Relaxed structures from a DFT study of interstitial B at the 1/2⟨110⟩ edge dislocation in Rh (Fm-3m)

They can include metastable forms and reference structures, such as a clean host or a free molecule. Learned potentials proposed many of the starting structures, and made any amorphous part.

The defect in the dipole's cell (BRh744), relaxed in PBEsol with the first 500 atoms held:
745
Lattice="41.6992 0 0 0.0692 26.1953 2.3156 0 0 9.2623" pbc="T T T"
Rh 36.153 1.019 0.745
Rh 14 1.176 0.719
Rh 38.925 1.153 0.724
Rh 0.006 1.285 0.7
Rh 11.214 1.309 0.691
Rh 2.791 1.379 0.671
Rh 5.601 1.407 0.656
Rh 8.422 1.389 0.664
Rh 22.491 7.32 0.716
Rh 25.157 7.276 0.715
Rh 27.825 7.275 0.715
Rh 30.493 7.317 0.715
Rh 19.832 7.403 0.717
Rh 33.156 7.396 0.716
Rh 17.188 7.516 0.725
Rh 35.806 7.503 0.72
Rh 38.43 7.634 0.739
Rh 30.628 0.792 0.788
Rh 33.389 0.894 0.767
Rh 14.578 7.658 0.751
Rh 12.017 7.824 0.811
Rh 41.007 7.792 0.788
Rh 1.848 7.905 0.868
Rh 4.384 7.889 0.949
Rh 9.481 7.899 0.9
Rh 6.939 7.875 0.963
Rh 7.033 3.547 1.344
Rh 12.718 3.399 1.441
Rh 1.308 3.503 1.411
Rh 9.903 3.521 1.391
Rh 4.162 3.551 1.354
Rh 29.216 2.93 1.529
Rh 31.953 3.004 1.519
Rh 34.696 3.109 1.502
Rh 37.447 3.234 1.481
Rh 15.493 3.253 1.474
Rh 40.213 3.371 1.452
Rh 26.498 9.463 1.474
Rh 29.138 9.481 1.477
Rh 31.776 9.541 1.483
Rh 18.597 9.649 1.496
Rh 34.407 9.638 1.492
Rh 15.987 9.783 1.515
Rh 37.022 9.764 1.509
Rh 13.395 9.936 1.548
Rh 39.62 9.91 1.537
Rh 34.248 16.243 1.51
Rh 36.844 16.389 1.54
Rh 0.509 10.043 1.577
Rh 3.093 10.103 1.615
Rh 5.663 10.103 1.632
Rh 8.229 10.099 1.623
Rh 10.809 10.058 1.59
Rh 39.457 16.518 1.558
Rh 0.388 16.619 1.567
Rh 10.941 16.633 1.568
Rh 3.026 16.684 1.574
Rh 5.665 16.708 1.577
Rh 8.304 16.691 1.575
Rh 5.607 5.671 1.94
Rh 2.731 5.662 2.002
Rh 8.459 5.662 1.965
Rh 11.401 5.601 2.108
Rh 16.992 5.339 2.244
Rh 35.967 5.327 2.25
Rh 14.24 5.472 2.208
Rh 38.702 5.452 2.223
Rh 41.498 5.583 2.156
Rh 30.432 11.698 2.241
Rh 7.062 25.436 2.25
Rh 22.426 5.138 2.272
Rh 25.132 5.09 2.277
Rh 27.836 5.09 2.277
Rh 30.541 5.136 2.273
Rh 19.714 5.225 2.262
Rh 33.25 5.219 2.264
Rh 33.052 11.78 2.257
Rh 35.662 11.901 2.276
Rh 38.263 12.043 2.299
Rh 12.157 12.201 2.336
Rh 40.862 12.181 2.328
Rh 32.866 18.359 2.256
Rh 35.438 18.519 2.309
Rh 38.056 18.652 2.33
Rh 1.667 18.846 2.336
Rh 40.704 18.763 2.335
Rh 4.334 18.893 2.336
Rh 7.002 18.897 2.336
Rh 9.669 18.858 2.336
Rh 34.92 25 2.33
Rh 37.693 25.135 2.309
Rh 12.598 25.284 2.283
Rh 40.458 25.262 2.287
Rh 1.52 25.368 2.266
Rh 4.286 25.429 2.251
Rh 9.834 25.385 2.261
Rh 1.765 12.274 2.36
Rh 4.365 12.309 2.383
Rh 6.959 12.308 2.386
Rh 9.555 12.281 2.368
Rh 32.139 24.871 2.355
Rh 37.538 1.086 3.05
Rh 12.607 1.247 3.021
Rh 40.314 1.221 3.028
Rh 1.398 1.339 3
Rh 4.191 1.401 2.976
Rh 7.014 1.404 2.972
Rh 9.82 1.358 2.991
Rh 23.824 7.293 3.031
Rh 26.491 7.27 3.03
Rh 29.16 7.291 3.031
Rh 21.16 7.357 3.032
Rh 31.826 7.352 3.031
Rh 34.484 7.447 3.033
Rh 18.507 7.456 3.035
Rh 15.878 7.583 3.05
Rh 37.122 7.566 3.042
Rh 31.704 13.924 3.019
Rh 34.305 14.039 3.05
Rh 32.009 0.839 3.093
Rh 34.77 0.955 3.071
Rh 13.291 7.742 3.093
Rh 39.725 7.71 3.074
Rh 0.58 7.864 3.14
Rh 36.904 14.182 3.078
Rh 39.507 14.319 3.099
Rh 0.423 14.427 3.116
Rh 10.9 14.44 3.12
Rh 3.044 14.491 3.131
Rh 5.663 14.512 3.139
Rh 8.281 14.496 3.134
Rh 36.52 20.767 3.131
Rh 39.245 20.887 3.111
Rh 0.26 20.987 3.099
Rh 11.084 21.003 3.098
Rh 2.967 21.057 3.092
Rh 5.671 21.086 3.089
Rh 8.376 21.067 3.091
Rh 3.115 7.908 3.229
Rh 10.748 7.88 3.169
Rh 33.753 20.635 3.176
Rh 5.66 7.875 3.282
Rh 8.213 7.888 3.255
Rh 2.727 3.541 3.696
Rh 5.598 3.55 3.658
Rh 8.47 3.543 3.677
Rh 11.318 3.47 3.736
Rh 27.847 2.91 3.847
Rh 30.584 2.962 3.841
Rh 33.324 3.054 3.827
Rh 16.875 3.184 3.803
Rh 36.07 3.17 3.808
Rh 14.108 3.325 3.774
Rh 38.828 3.302 3.783
Rh 41.604 3.441 3.75
Rh 25.179 9.468 3.791
Rh 27.818 9.467 3.79
Rh 30.457 9.506 3.795
Rh 33.093 9.586 3.803
Rh 17.29 9.713 3.82
Rh 35.717 9.698 3.815
Rh 38.323 9.835 3.837
Rh 14.689 9.859 3.846
Rh 32.954 16.171 3.806
Rh 35.545 16.317 3.842
Rh 1.567 23.199 3.843
Rh 9.782 23.215 3.841
Rh 4.304 23.256 3.836
Rh 7.043 23.263 3.835
Rh 12.102 10.006 3.884
Rh 40.914 9.983 3.872
Rh 1.802 10.084 3.913
Rh 4.38 10.106 3.942
Rh 6.945 10.101 3.946
Rh 9.517 10.087 3.924
Rh 38.149 16.457 3.866
Rh 40.77 16.573 3.879
Rh 1.706 16.656 3.886
Rh 4.346 16.701 3.892
Rh 6.985 16.704 3.892
Rh 9.623 16.667 3.887
Rh 35.018 22.852 3.903
Rh 37.778 22.985 3.877
Rh 40.526 23.104 3.858
Rh 9.921 5.642 4.338
Rh 4.181 5.672 4.271
Rh 7.027 5.668 4.258
Rh 1.252 5.631 4.398
Rh 15.623 5.404 4.545
Rh 12.839 5.542 4.488
Rh 40.089 5.519 4.515
Rh 23.779 5.109 4.591
Rh 26.484 5.084 4.593
Rh 29.188 5.107 4.591
Rh 21.071 5.178 4.583
Rh 31.895 5.173 4.585
Rh 18.355 5.279 4.57
Rh 34.607 5.27 4.573
Rh 37.33 5.388 4.554
Rh 29.122 11.675 4.55
Rh 31.743 11.733 4.564
Rh 34.359 11.836 4.581
Rh 36.964 11.971 4.602
Rh 13.456 12.138 4.636
Rh 39.562 12.115 4.629
Rh 34.145 18.441 4.602
Rh 36.742 18.589 4.638
Rh 39.378 18.711 4.65
Rh 36.308 25.068 4.635
Rh 39.076 25.2 4.614
Rh 0.14 25.319 4.592
Rh 11.216 25.34 4.587
Rh 2.901 25.405 4.573
Rh 5.673 25.44 4.565
Rh 8.449 25.417 4.569
Rh 0.464 12.235 4.659
Rh 10.856 12.248 4.668
Rh 3.066 12.298 4.689
Rh 5.662 12.311 4.703
Rh 8.256 12.3 4.695
Rh 0.334 18.808 4.651
Rh 11.001 18.823 4.651
Rh 3 18.874 4.652
Rh 5.669 18.9 4.652
Rh 8.336 18.883 4.652
Rh 33.53 24.933 4.658
Rh 0.006 1.285 5.331
Rh 11.214 1.309 5.322
Rh 2.791 1.379 5.302
Rh 5.601 1.407 5.287
Rh 8.422 1.389 5.295
Rh 22.491 7.32 5.347
Rh 25.157 7.276 5.346
Rh 27.825 7.275 5.346
Rh 30.493 7.317 5.347
Rh 19.832 7.403 5.348
Rh 33.156 7.396 5.347
Rh 30.628 0.792 5.419
Rh 33.389 0.894 5.398
Rh 36.153 1.019 5.376
Rh 14 1.176 5.35
Rh 38.925 1.153 5.355
Rh 17.188 7.516 5.356
Rh 35.806 7.503 5.351
Rh 38.43 7.634 5.37
Rh 14.578 7.658 5.382
Rh 12.017 7.824 5.443
Rh 41.007 7.792 5.419
Rh 33.005 13.975 5.351
Rh 35.604 14.11 5.38
Rh 38.204 14.253 5.405
Rh 12.208 14.394 5.427
Rh 40.813 14.378 5.423
Rh 1.733 14.465 5.44
Rh 9.59 14.474 5.443
Rh 37.885 20.829 5.435
Rh 40.603 20.94 5.42
Rh 1.614 21.026 5.41
Rh 9.729 21.04 5.409
Rh 4.32 21.077 5.406
Rh 7.023 21.083 5.405
Rh 1.848 7.905 5.5
Rh 9.481 7.899 5.531
Rh 4.354 14.506 5.452
Rh 6.972 14.509 5.454
Rh 35.145 20.702 5.464
Rh 4.384 7.889 5.58
Rh 6.939 7.875 5.594
Rh 1.308 3.503 6.042
Rh 7.033 3.547 5.975
Rh 9.903 3.521 6.022
Rh 4.162 3.551 5.985
Rh 34.696 3.109 6.133
Rh 37.447 3.234 6.112
Rh 15.493 3.252 6.105
Rh 12.718 3.399 6.072
Rh 40.213 3.371 6.083
Rh 26.498 9.463 6.105
Rh 29.138 9.481 6.108
Rh 31.776 9.541 6.114
Rh 18.597 9.649 6.127
Rh 34.407 9.638 6.123
Rh 15.987 9.783 6.147
Rh 37.022 9.764 6.14
Rh 34.248 16.243 6.141
Rh 5.673 23.266 6.15
Rh 29.216 2.93 6.161
Rh 31.953 3.004 6.15
Rh 13.395 9.936 6.179
Rh 39.62 9.91 6.169
Rh 0.509 10.043 6.208
Rh 3.093 10.103 6.246
Rh 10.809 10.058 6.221
Rh 36.844 16.389 6.171
Rh 39.457 16.518 6.189
Rh 0.388 16.619 6.198
Rh 10.941 16.633 6.199
Rh 3.026 16.684 6.205
Rh 5.665 16.708 6.208
Rh 8.304 16.691 6.206
Rh 33.633 22.782 6.235
Rh 36.4 22.92 6.205
Rh 39.153 23.047 6.183
Rh 0.198 23.155 6.166
Rh 2.935 23.233 6.154
Rh 8.413 23.245 6.153
Rh 11.152 23.174 6.163
Rh 5.663 10.103 6.263
Rh 8.229 10.099 6.254
Rh 2.731 5.662 6.633
Rh 5.607 5.671 6.571
Rh 8.459 5.662 6.597
Rh 11.401 5.601 6.739
Rh 14.24 5.472 6.839
Rh 41.498 5.583 6.787
Rh 22.426 5.138 6.903
Rh 25.132 5.09 6.908
Rh 27.836 5.09 6.908
Rh 30.541 5.136 6.904
Rh 19.714 5.225 6.893
Rh 33.25 5.219 6.895
Rh 16.992 5.339 6.875
Rh 35.967 5.327 6.881
Rh 38.702 5.452 6.854
Rh 30.432 11.698 6.872
Rh 33.052 11.78 6.888
Rh 35.662 11.901 6.907
Rh 38.263 12.043 6.93
Rh 32.866 18.359 6.887
Rh 35.438 18.519 6.94
Rh 37.693 25.135 6.94
Rh 12.598 25.284 6.914
Rh 40.458 25.262 6.919
Rh 1.52 25.368 6.897
Rh 4.286 25.429 6.883
Rh 7.062 25.436 6.881
Rh 9.834 25.385 6.892
Rh 12.157 12.201 6.967
Rh 40.862 12.181 6.959
Rh 1.765 12.274 6.991
Rh 4.365 12.309 7.014
Rh 6.959 12.308 7.017
Rh 9.555 12.281 6.999
Rh 38.056 18.652 6.961
Rh 1.667 18.846 6.967
Rh 40.704 18.763 6.967
Rh 4.334 18.893 6.967
Rh 7.002 18.897 6.967
Rh 9.669 18.858 6.967
Rh 32.139 24.871 6.986
Rh 34.92 25 6.961
Rh 1.398 1.339 7.631
Rh 4.191 1.401 7.607
Rh 7.014 1.404 7.603
Rh 9.82 1.358 7.622
Rh 31.704 13.924 7.65
Rh 32.009 0.839 7.724
Rh 34.77 0.955 7.702
Rh 37.538 1.086 7.681
Rh 12.607 1.247 7.652
Rh 40.314 1.221 7.659
Rh 23.824 7.293 7.662
Rh 26.491 7.27 7.661
Rh 29.16 7.291 7.662
Rh 21.16 7.357 7.663
Rh 31.826 7.352 7.662
Rh 34.484 7.447 7.663
Rh 18.507 7.456 7.666
Rh 15.878 7.583 7.681
Rh 37.122 7.566 7.673
Rh 13.291 7.742 7.723
Rh 39.725 7.71 7.705
Rh 34.305 14.039 7.682
Rh 36.904 14.182 7.709
Rh 39.507 14.319 7.73
Rh 0.423 14.427 7.747
Rh 39.245 20.887 7.742
Rh 0.26 20.987 7.73
Rh 11.084 21.003 7.729
Rh 2.967 21.057 7.723
Rh 5.671 21.086 7.721
Rh 8.376 21.067 7.722
Rh 0.58 7.864 7.771
Rh 10.748 7.88 7.8
Rh 10.9 14.44 7.751
Rh 3.044 14.491 7.762
Rh 5.663 14.512 7.77
Rh 8.281 14.496 7.765
Rh 33.753 20.635 7.808
Rh 36.52 20.767 7.763
Rh 3.115 7.909 7.86
Rh 5.66 7.875 7.913
Rh 8.213 7.888 7.885
Rh 2.727 3.541 8.327
Rh 5.598 3.55 8.288
Rh 8.47 3.543 8.308
Rh 16.874 3.183 8.434
Rh 36.07 3.17 8.439
Rh 14.108 3.325 8.405
Rh 38.828 3.302 8.414
Rh 41.604 3.441 8.381
Rh 11.318 3.469 8.366
Rh 25.179 9.468 8.421
Rh 27.818 9.467 8.421
Rh 30.457 9.506 8.426
Rh 33.093 9.586 8.434
Rh 35.717 9.698 8.446
Rh 32.954 16.171 8.437
Rh 27.847 2.91 8.478
Rh 30.584 2.962 8.472
Rh 33.324 3.054 8.457
Rh 17.29 9.713 8.451
Rh 38.323 9.835 8.468
Rh 14.689 9.859 8.477
Rh 12.102 10.006 8.515
Rh 40.914 9.983 8.503
Rh 1.802 10.084 8.544
Rh 35.545 16.317 8.473
Rh 38.149 16.457 8.497
Rh 40.77 16.573 8.51
Rh 1.706 16.656 8.517
Rh 4.346 16.701 8.523
Rh 6.985 16.704 8.523
Rh 9.623 16.667 8.518
Rh 35.018 22.852 8.534
Rh 37.778 22.985 8.508
Rh 40.526 23.104 8.489
Rh 1.567 23.199 8.474
Rh 9.782 23.215 8.472
Rh 4.304 23.256 8.467
Rh 7.043 23.263 8.466
Rh 4.38 10.106 8.573
Rh 6.945 10.101 8.577
Rh 9.517 10.087 8.555
Rh 4.181 5.672 8.902
Rh 7.027 5.668 8.889
Rh 1.251 5.631 9.029
Rh 9.921 5.642 8.969
Rh 12.839 5.542 9.119
Rh 40.089 5.519 9.145
Rh 23.779 5.109 9.221
Rh 26.484 5.084 9.224
Rh 29.188 5.107 9.222
Rh 21.071 5.178 9.214
Rh 31.895 5.173 9.216
Rh 18.355 5.279 9.201
Rh 34.607 5.27 9.204
Rh 15.623 5.404 9.176
Rh 37.33 5.388 9.185
Rh 29.122 11.675 9.181
Rh 31.743 11.733 9.195
Rh 34.359 11.836 9.212
Rh 36.964 11.971 9.233
Rh 34.145 18.441 9.233
Rh 39.076 25.2 9.245
Rh 0.14 25.319 9.223
Rh 11.216 25.34 9.218
Rh 2.901 25.405 9.204
Rh 5.673 25.44 9.196
Rh 8.449 25.417 9.2
Rh 13.456 12.138 9.266
Rh 39.562 12.115 9.259
Rh 0.464 12.235 9.29
Rh 10.856 12.248 9.299
Rh 3.066 12.298 9.32
Rh 5.662 12.311 9.334
Rh 8.256 12.3 9.326
Rh 36.742 18.589 9.269
Rh 39.378 18.711 9.28
Rh 0.334 18.808 9.282
Rh 11.001 18.823 9.282
Rh 3 18.874 9.282
Rh 5.669 18.9 9.283
Rh 8.336 18.883 9.282
Rh 33.53 24.933 9.288
Rh 36.308 25.068 9.266
Rh 33.005 13.975 9.982
Rh 35.604 14.11 10.011
Rh 38.204 14.253 10.035
Rh 1.614 21.026 10.041
Rh 9.729 21.04 10.04
Rh 4.32 21.078 10.036
Rh 7.023 21.083 10.036
Rh 12.208 14.394 10.057
Rh 40.813 14.378 10.054
Rh 1.733 14.465 10.071
Rh 4.354 14.506 10.083
Rh 6.972 14.509 10.085
Rh 9.59 14.474 10.074
Rh 35.145 20.702 10.095
Rh 37.885 20.829 10.066
Rh 40.603 20.94 10.051
Rh 36.4 22.92 10.836
Rh 39.153 23.047 10.813
Rh 0.198 23.155 10.796
Rh 2.935 23.233 10.785
Rh 8.413 23.245 10.784
Rh 11.152 23.174 10.794
Rh 5.673 23.266 10.781
Rh 33.633 22.782 10.866
Rh 16.779 1.036 0.737
Rh 25.089 0.736 0.796
Rh 27.866 0.741 0.798
Rh 22.316 0.786 0.778
Rh 19.552 0.899 0.756
Rh 23.942 16.07 1.446
Rh 26.509 16.06 1.428
Rh 29.079 16.06 1.438
Rh 23.739 2.927 1.526
Rh 26.477 2.904 1.53
Rh 21.001 3.004 1.514
Rh 18.254 3.119 1.496
Rh 21.223 9.545 1.486
Rh 23.86 9.482 1.479
Rh 21.36 16.117 1.483
Rh 31.662 16.114 1.471
Rh 18.773 16.254 1.511
Rh 16.178 16.405 1.539
Rh 13.568 16.533 1.557
Rh 25.242 18.289 2.105
Rh 27.794 18.274 2.109
Rh 22.575 11.699 2.246
Rh 25.194 11.661 2.232
Rh 27.813 11.66 2.231
Rh 22.695 18.284 2.178
Rh 30.329 18.258 2.18
Rh 19.958 11.786 2.261
Rh 17.351 11.917 2.28
Rh 14.754 12.064 2.305
Rh 20.156 18.362 2.261
Rh 17.584 18.535 2.299
Rh 14.966 18.667 2.323
Rh 12.326 18.777 2.332
Rh 20.932 24.871 2.335
Rh 18.141 25.014 2.318
Rh 15.362 25.158 2.302
Rh 23.733 24.778 2.377
Rh 26.554 24.767 2.39
Rh 29.365 24.791 2.383
Rh 15.389 1.108 3.043
Rh 21.309 13.928 3.025
Rh 23.911 13.871 2.997
Rh 26.506 13.855 2.985
Rh 29.102 13.866 2.994
Rh 23.697 0.747 3.103
Rh 26.482 0.737 3.116
Rh 20.936 0.834 3.084
Rh 29.252 0.764 3.11
Rh 18.165 0.968 3.063
Rh 18.708 14.045 3.053
Rh 16.114 14.199 3.079
Rh 13.512 14.335 3.101
Rh 19.185 20.634 3.097
Rh 16.479 20.786 3.109
Rh 13.781 20.906 3.103
Rh 30.899 20.53 3.294
Rh 25.193 20.503 3.414
Rh 28.003 20.497 3.409
Rh 22.269 20.55 3.394
Rh 25.228 16.063 3.747
Rh 27.795 16.058 3.744
Rh 25.106 2.908 3.844
Rh 22.371 2.959 3.836
Rh 19.63 3.058 3.821
Rh 22.541 9.508 3.798
Rh 19.908 9.592 3.806
Rh 22.649 16.085 3.774
Rh 30.37 16.076 3.768
Rh 20.057 16.164 3.813
Rh 17.475 16.332 3.842
Rh 14.874 16.472 3.865
Rh 12.255 16.587 3.878
Rh 20.803 22.731 3.893
Rh 32.247 22.717 3.937
Rh 18.018 22.87 3.891
Rh 15.259 23.01 3.87
Rh 12.517 23.126 3.853
Rh 23.74 22.644 4.001
Rh 26.581 22.63 4.018
Rh 29.436 22.631 3.99
Rh 23.979 18.277 4.436
Rh 26.525 18.286 4.415
Rh 26.505 11.653 4.545
Rh 21.43 18.297 4.521
Rh 29.067 18.255 4.456
Rh 31.597 18.293 4.536
Rh 21.265 11.736 4.569
Rh 23.885 11.673 4.553
Rh 18.652 11.845 4.585
Rh 16.052 11.99 4.608
Rh 18.868 18.458 4.597
Rh 16.275 18.603 4.633
Rh 13.646 18.725 4.645
Rh 19.53 24.945 4.644
Rh 16.746 25.09 4.625
Rh 13.976 25.225 4.608
Rh 22.328 24.8 4.67
Rh 25.154 24.776 4.71
Rh 27.969 24.776 4.704
Rh 30.758 24.826 4.686
Rh 25.214 13.85 5.301
Rh 22.613 13.888 5.323
Rh 27.805 13.854 5.301
Rh 30.404 13.886 5.321
Rh 25.081 0.727 5.424
Rh 27.872 0.748 5.434
Rh 22.316 0.78 5.41
Rh 19.553 0.896 5.387
Rh 16.774 1.042 5.372
Rh 20.01 13.979 5.356
Rh 17.415 14.128 5.383
Rh 14.816 14.272 5.407
Rh 17.765 20.707 5.447
Rh 20.383 20.655 5.387
Rh 15.107 20.849 5.423
Rh 12.424 20.958 5.415
Rh 32.346 20.575 5.538
Rh 26.652 20.496 5.746
Rh 29.454 20.504 5.681
Rh 23.931 20.557 5.721
B 22.076 19.839 5.891
Rh 21.001 3.005 6.143
Rh 18.255 3.118 6.127
Rh 21.223 9.545 6.117
Rh 23.859 9.482 6.11
Rh 23.951 16.046 6.064
Rh 21.358 16.101 6.111
Rh 26.515 16.055 6.059
Rh 29.082 16.057 6.069
Rh 31.663 16.113 6.102
Rh 18.777 16.262 6.143
Rh 23.738 2.927 6.156
Rh 26.475 2.902 6.161
Rh 16.18 16.406 6.171
Rh 13.568 16.534 6.188
Rh 22.208 22.599 6.235
Rh 19.376 22.827 6.243
Rh 16.624 22.948 6.196
Rh 13.883 23.071 6.177
Rh 28.025 22.633 6.327
Rh 30.849 22.664 6.278
Rh 25.219 22.665 6.356
Rh 25.271 18.288 6.738
Rh 27.804 18.264 6.744
Rh 30.334 18.256 6.812
Rh 22.575 11.698 6.876
Rh 25.195 11.659 6.864
Rh 27.813 11.659 6.863
Rh 19.957 11.786 6.893
Rh 17.351 11.916 6.911
Rh 14.754 12.065 6.937
Rh 22.753 18.179 6.85
Rh 20.173 18.389 6.895
Rh 17.593 18.535 6.939
Rh 15.359 25.161 6.933
Rh 14.97 18.667 6.958
Rh 12.326 18.777 6.965
Rh 23.72 24.757 6.999
Rh 26.584 24.787 7.034
Rh 29.368 24.795 7.015
Rh 20.94 24.856 6.971
Rh 18.125 25.027 6.955
Rh 23.915 13.862 7.628
Rh 26.508 13.853 7.616
Rh 29.103 13.865 7.625
Rh 26.474 0.728 7.744
Rh 20.935 0.838 7.712
Rh 23.701 0.752 7.735
Rh 29.253 0.764 7.744
Rh 18.168 0.965 7.694
Rh 15.388 1.108 7.677
Rh 21.311 13.923 7.656
Rh 18.712 14.052 7.685
Rh 16.117 14.201 7.711
Rh 13.514 14.337 7.732
Rh 16.485 20.787 7.748
Rh 13.781 20.906 7.736
Rh 19.236 20.659 7.8
Rh 30.893 20.53 7.929
Rh 22.191 20.517 7.958
Rh 28.005 20.494 8.043
Rh 25.193 20.505 8.074
Rh 22.541 9.508 8.429
Rh 19.908 9.593 8.437
Rh 22.647 16.047 8.427
Rh 25.225 16.062 8.378
Rh 27.793 16.055 8.377
Rh 30.37 16.076 8.4
Rh 20.068 16.183 8.438
Rh 25.107 2.909 8.474
Rh 22.37 2.96 8.467
Rh 19.629 3.059 8.451
Rh 17.479 16.333 8.474
Rh 14.876 16.473 8.496
Rh 12.256 16.588 8.509
Rh 18.011 22.876 8.525
Rh 15.259 23.01 8.503
Rh 12.518 23.126 8.486
Rh 23.675 22.602 8.611
Rh 29.432 22.632 8.624
Rh 20.826 22.704 8.556
Rh 32.246 22.716 8.569
Rh 26.596 22.632 8.662
Rh 26.522 18.283 9.049
Rh 23.972 18.277 9.089
Rh 29.065 18.254 9.087
Rh 21.265 11.735 9.2
Rh 23.885 11.673 9.185
Rh 26.503 11.656 9.177
Rh 18.652 11.848 9.216
Rh 16.052 11.989 9.238
Rh 21.432 18.277 9.184
Rh 31.596 18.292 9.168
Rh 18.887 18.459 9.228
Rh 13.977 25.225 9.24
Rh 16.285 18.604 9.264
Rh 13.651 18.726 9.276
Rh 22.335 24.806 9.309
Rh 25.133 24.758 9.329
Rh 27.973 24.778 9.343
Rh 30.757 24.825 9.318
Rh 19.54 24.937 9.273
Rh 16.746 25.092 9.26
Rh 25.209 13.859 9.936
Rh 27.803 13.856 9.934
Rh 22.611 13.882 9.962
Rh 30.403 13.887 9.952
Rh 20.009 13.984 9.986
Rh 17.413 14.127 10.014
Rh 14.816 14.27 10.037
Rh 12.433 20.958 10.047
Rh 17.86 20.719 10.066
Rh 15.139 20.848 10.054
Rh 20.706 20.569 10.181
Rh 32.345 20.574 10.168
Rh 29.428 20.502 10.318
Rh 23.714 20.506 10.362
Rh 26.577 20.498 10.374
Rh 19.41 22.791 10.84
Rh 16.639 22.943 10.826
Rh 13.889 23.07 10.808
Rh 22.243 22.639 10.911
Rh 30.844 22.659 10.908
Rh 25.135 22.622 10.954
Rh 28.006 22.624 10.963
